Relaxed surfaces of LaB12 (Fm-3m)

Miller indices refer to the conventional cell with roughly a = 7.6 Å. A slab's termination, or an adsorbate's site, needn't be the most stable one. Unless it was free, the lattice is the bulk crystal's, which may come from another functional.

A (100) slab (72 B and 6 La atoms), relaxed in r2SCAN:
78
Lattice="7.6286 0 0 0 7.6286 0 0 0 25.8317" pbc="T T F"
B 3.809 0.811 7.966
B 0.817 3.803 7.963
B 6.8 3.803 7.969
B 3.809 6.794 7.966
B 7.624 2.422 8.158
B 7.624 5.183 8.158
B 2.429 7.617 8.16
B 5.189 7.617 8.156
B 2.576 1.375 9.134
B 5.044 1.373 9.134
B 1.382 2.571 9.135
B 6.238 2.567 9.134
La 3.811 3.802 9.062
B 1.382 5.034 9.135
B 6.238 5.039 9.134
B 2.576 6.23 9.134
B 5.044 6.232 9.134
La 7.623 7.617 9.054
B 3.81 1.271 10.433
B 7.624 2.508 10.353
B 1.278 3.803 10.433
B 6.342 3.803 10.432
B 7.624 5.098 10.353
B 3.81 6.334 10.433
B 2.515 7.617 10.352
B 5.104 7.617 10.355
B 7.624 1.254 11.58
B 3.81 2.524 11.626
B 2.531 3.803 11.626
B 5.088 3.803 11.625
B 3.81 5.081 11.626
B 7.624 6.351 11.58
B 1.262 7.617 11.579
B 6.357 7.617 11.58
B 1.272 1.265 12.894
B 6.347 1.265 12.894
B 2.519 2.511 12.894
B 5.101 2.512 12.894
La 7.624 3.803 12.894
B 2.519 5.094 12.894
B 5.101 5.093 12.894
B 1.272 6.341 12.894
B 6.347 6.34 12.894
La 3.81 7.617 12.894
B 7.624 1.254 14.207
B 3.81 2.524 14.162
B 2.531 3.803 14.161
B 5.089 3.803 14.162
B 3.81 5.081 14.161
B 7.624 6.351 14.208
B 1.262 7.617 14.208
B 6.357 7.617 14.207
B 3.81 1.271 15.355
B 7.624 2.508 15.434
B 1.278 3.803 15.354
B 6.342 3.803 15.355
B 7.624 5.098 15.435
B 3.81 6.334 15.354
B 2.515 7.617 15.434
B 5.104 7.617 15.433
B 2.575 1.375 16.653
B 5.044 1.374 16.653
B 1.381 2.57 16.653
B 6.239 2.567 16.653
La 3.811 3.802 16.726
B 1.382 5.035 16.653
B 6.237 5.038 16.653
B 2.576 6.23 16.653
B 5.043 6.232 16.653
La 7.624 7.617 16.733
B 7.624 2.422 17.63
B 7.624 5.183 17.628
B 2.429 7.617 17.628
B 5.189 7.617 17.63
B 3.809 0.812 17.82
B 0.817 3.803 17.823
B 6.8 3.803 17.819
B 3.809 6.794 17.822

A (211) slab (84 B and 7 La atoms), relaxed in r2SCAN:
91
Lattice="5.3942 0 0 0 13.2131 0 0 0 26.0295" pbc="T T F"
B 0 3.552 7.728
B 0 5.229 7.895
La 2.697 4.377 8.172
B 1.869 11.668 8.211
B 3.525 11.668 8.211
B 0.805 10.542 8.285
B 4.59 10.542 8.285
B 0.818 2.456 8.547
B 4.576 2.456 8.547
B 0.865 6.272 8.812
B 4.529 6.272 8.812
B 1.864 9.267 8.872
B 3.53 9.267 8.872
B 0.877 7.962 9.467
B 4.517 7.962 9.467
B 2.697 12.374 9.522
La 0 13.129 9.687
B 1.815 2.174 9.852
B 3.58 2.174 9.852
B 1.765 10.937 9.953
B 3.629 10.937 9.953
B 1.864 6.537 10.072
B 3.531 6.537 10.072
B 2.697 0.697 10.371
B 0.94 5.166 10.457
B 4.454 5.166 10.457
B 1.794 3.675 10.87
B 3.6 3.675 10.87
B 0 8.072 11.042
B 0.875 2.181 11.393
B 4.519 2.181 11.393
La 2.697 8.779 11.51
B 0.889 10.988 11.452
B 4.505 10.988 11.452
B 0.91 6.626 11.591
B 4.484 6.626 11.591
B 1.779 0.705 11.9
B 3.615 0.705 11.9
B 0 9.522 12.028
B 0.903 12.487 12.427
B 4.491 12.487 12.427
B 2.697 3.687 12.467
B 1.793 2.191 12.934
B 3.602 2.191 12.934
La 0 4.404 13.015
B 1.805 11.011 13.015
B 3.589 11.011 13.015
B 1.793 6.618 13.095
B 3.602 6.618 13.095
B 2.697 5.122 13.562
B 0.903 9.535 13.602
B 4.491 9.535 13.602
B 0 12.5 14.001
B 1.779 8.104 14.129
B 3.615 8.104 14.129
B 0.91 2.183 14.438
B 4.484 2.183 14.438
La 2.697 0.03 14.52
B 0.875 6.628 14.636
B 4.519 6.628 14.636
B 0.889 11.034 14.578
B 4.505 11.034 14.578
B 0 0.737 14.988
B 1.794 5.134 15.159
B 3.6 5.134 15.159
B 0.94 3.643 15.572
B 4.454 3.643 15.572
B 2.697 8.112 15.659
B 1.864 2.272 15.958
B 3.531 2.272 15.958
B 1.765 11.085 16.076
B 3.629 11.085 16.076
B 1.815 6.635 16.177
B 3.58 6.635 16.177
La 0 8.893 16.342
B 2.697 9.647 16.508
B 0.877 0.847 16.562
B 4.517 0.847 16.562
B 0.865 2.537 17.218
B 4.529 2.537 17.218
B 1.864 12.755 17.157
B 3.53 12.755 17.157
B 0.818 6.352 17.483
B 4.576 6.352 17.483
B 0.805 11.48 17.745
B 4.59 11.48 17.745
B 1.869 10.354 17.819
B 3.525 10.354 17.819
La 2.697 4.432 17.858
B 0 3.579 18.134
B 0 5.256 18.302

A (331) slab (72 B and 6 La atoms), relaxed in r2SCAN with the first 34 atoms held:
78
Lattice="5.3942 0 0 2.6971 11.7565 0 0 0 25.5806" pbc="T T F"
B 1.812 4.95 10.746
B 3.582 4.95 10.746
B 2.697 8.866 10.732
B 2.697 1.035 10.76
B 4.488 6.405 11.334
B 6.3 6.405 11.334
B 3.603 10.321 11.32
B 7.185 10.321 11.32
La 5.394 1.238 11.621
B 0.906 3.911 11.922
B 4.488 3.911 11.922
B 3.603 7.826 11.908
B 7.185 7.826 11.908
B 2.697 1.44 12.482
B 5.394 5.366 12.51
B 4.51 9.281 12.496
B 6.279 9.281 12.496
B 1.791 2.896 13.07
B 3.603 2.896 13.07
B 3.603 10.737 13.084
B 7.185 10.737 13.084
La 2.697 5.569 13.371
B 1.791 0.401 13.658
B 3.603 0.401 13.658
B 3.603 8.242 13.672
B 7.185 8.242 13.672
B 0.885 1.856 14.246
B 4.51 1.856 14.246
B 5.394 5.772 14.232
B 2.697 9.697 14.26
B 1.791 3.312 14.834
B 3.603 3.312 14.834
B 4.488 7.227 14.82
B 6.3 7.227 14.82
B 1.74 0.911 7.895
La 2.68 4.386 8.012
B 5.808 11.677 8.008
B 3.081 1.659 8.181
B 2.991 9.845 8.424
B 4.201 11.027 8.374
B 7.129 10.929 8.514
B 1.911 6.932 8.719
B 3.511 6.851 8.737
B 0.596 0.573 9.037
B 5.466 4.488 8.97
B 2.756 8.313 9.05
B 4.315 0.771 9.088
B 1.824 2.035 9.518
B 4.547 5.853 9.541
B 6.281 5.928 9.563
La 5.421 8.711 9.593
B 3.571 2.245 9.665
B 0.941 3.491 10.084
B 4.511 3.58 10.142
B 4.419 11.332 10.175
B 6.23 11.288 10.198
La 5.401 9.906 15.344
B 3.57 0.931 15.42
B 4.499 4.647 15.359
B 6.258 4.665 15.371
B 1.776 0.9 15.552
B 3.56 6.108 15.819
B 2.653 10.184 15.835
B 1.82 6.149 15.857
B 2.732 2.388 16.069
B 7.162 11.731 16.399
B 6.399 7.53 16.605
B 3.455 11.482 16.593
B 4.56 7 16.929
La 5.443 2.553 16.981
B 4.258 5.153 17.029
B 3.011 3.822 17.137
B 1.8 4.944 17.134
B 2.064 8.877 17.148
B 5.942 5.931 17.298
B 3.734 8.343 17.405
B 3.505 9.903 17.399
B 7.282 10.539 17.431

A (111) slab (36 B and 3 La atoms), relaxed in r2SCAN with the first 13 atoms held:
39
Lattice="5.3942 0 0 -2.6971 4.6715 0 0 0 27.3733" pbc="T T F"
B -0.885 1.557 12.224
B 0.885 1.557 12.224
B -1.791 3.127 12.224
B 1.791 3.127 12.224
B -0.906 4.659 12.224
B 0.906 4.659 12.224
B 1.791 1.034 13.704
B 3.603 1.034 13.704
B 2.697 2.604 13.704
La 0 3.114 14.427
B 0.906 0.523 15.149
B 4.488 0.523 15.149
B 2.697 3.625 15.149
B 1.784 0.002 7.801
B 3.61 0.002 7.801
B 0.894 1.544 7.801
B 4.5 1.544 7.801
B 1.807 3.125 7.801
B 3.588 3.125 7.801
B -0.887 2.602 9.326
B 0.887 2.602 9.326
B 0 4.138 9.326
La 0 0 10.003
B 2.697 0.517 10.754
B 1.797 2.077 10.754
B 3.598 2.077 10.754
B 1.815 0.014 16.633
B 3.579 0.014 16.633
B 0.919 1.565 16.633
B 4.475 1.565 16.633
B 1.801 3.093 16.633
B 3.593 3.093 16.633
B 0 1.011 18.07
B -1.822 4.166 18.07
B 1.822 4.166 18.07
La 2.697 1.557 19.01
B 0 2.196 19.238
B -0.795 3.574 19.238
B 0.795 3.574 19.238

A (111) slab (72 B and 6 La atoms), relaxed in r2SCAN:
78
Lattice="5.3942 0 0 0 9.3431 0 0 0 28.8531" pbc="T T F"
La 0.045 0.043 7.697
B 2.405 0.662 8.574
B 3.743 1.692 8.656
B 4.435 6.268 8.769
B 0.489 7.014 8.765
B 2.235 2.291 8.876
B 0.404 5.408 8.877
B 3.568 3.132 9.746
B 4.398 4.719 9.726
B 3.648 0.041 9.76
B 4.503 7.767 9.781
B 1.656 6.205 9.919
B 1.009 1.538 9.955
B 4.683 1.524 10.031
B 3.383 6.177 10.038
B 0.888 7.918 10.106
B 1.819 9.336 10.088
B 1.827 3.183 10.173
B 0.944 4.618 10.187
B 3.655 1.039 11.461
B 1.852 1.055 11.52
B 2.777 2.609 11.534
B 4.406 5.709 11.463
B 5.368 7.268 11.49
B 0.808 5.695 11.55
La 0.008 3.101 12.23
La 2.677 7.795 12.197
B 4.489 0.504 12.917
B 0.907 0.552 12.937
B 2.728 3.624 12.949
B 3.567 5.196 12.922
B 5.385 8.294 12.925
B 1.757 5.186 12.954
B 0.907 1.579 14.423
B 4.48 1.551 14.419
B 1.785 3.098 14.413
B 3.599 3.07 14.432
B 0.849 4.659 14.403
B 4.481 4.652 14.403
B 1.787 6.231 14.424
B 3.61 6.246 14.398
B 0.904 7.752 14.387
B 4.488 7.772 14.414
B 1.809 9.336 14.388
B 3.557 9.334 14.379
B 0.033 1.054 15.896
B 3.558 4.112 15.89
B 1.745 4.19 15.88
B 2.74 5.721 15.889
B 0.888 8.79 15.852
B 4.458 8.875 15.867
La 2.681 1.531 16.634
La 5.39 6.226 16.584
B 4.408 3.574 17.332
B 0.812 3.723 17.323
B 2.798 6.742 17.323
B 1.776 8.25 17.274
B 3.553 8.397 17.293
B 0.062 2.074 17.359
B 0.751 7.785 18.675
B 4.455 7.785 18.685
B 0.91 1.34 18.81
B 3.366 3.155 18.767
B 1.086 4.795 18.762
B 3.653 6.093 18.835
B 3.664 0.047 18.916
B 4.518 1.594 18.935
B 1.647 3.092 18.867
B 4.473 4.572 18.927
B 1.903 6.288 18.872
B 1.79 9.216 18.892
B 0.424 3.924 19.929
B 4.432 3.083 19.979
B 3.286 7.19 19.97
B 1.648 7.663 20.039
B 0.463 2.321 20.073
B 2.833 8.716 20.388
La 5.344 9.248 21.062
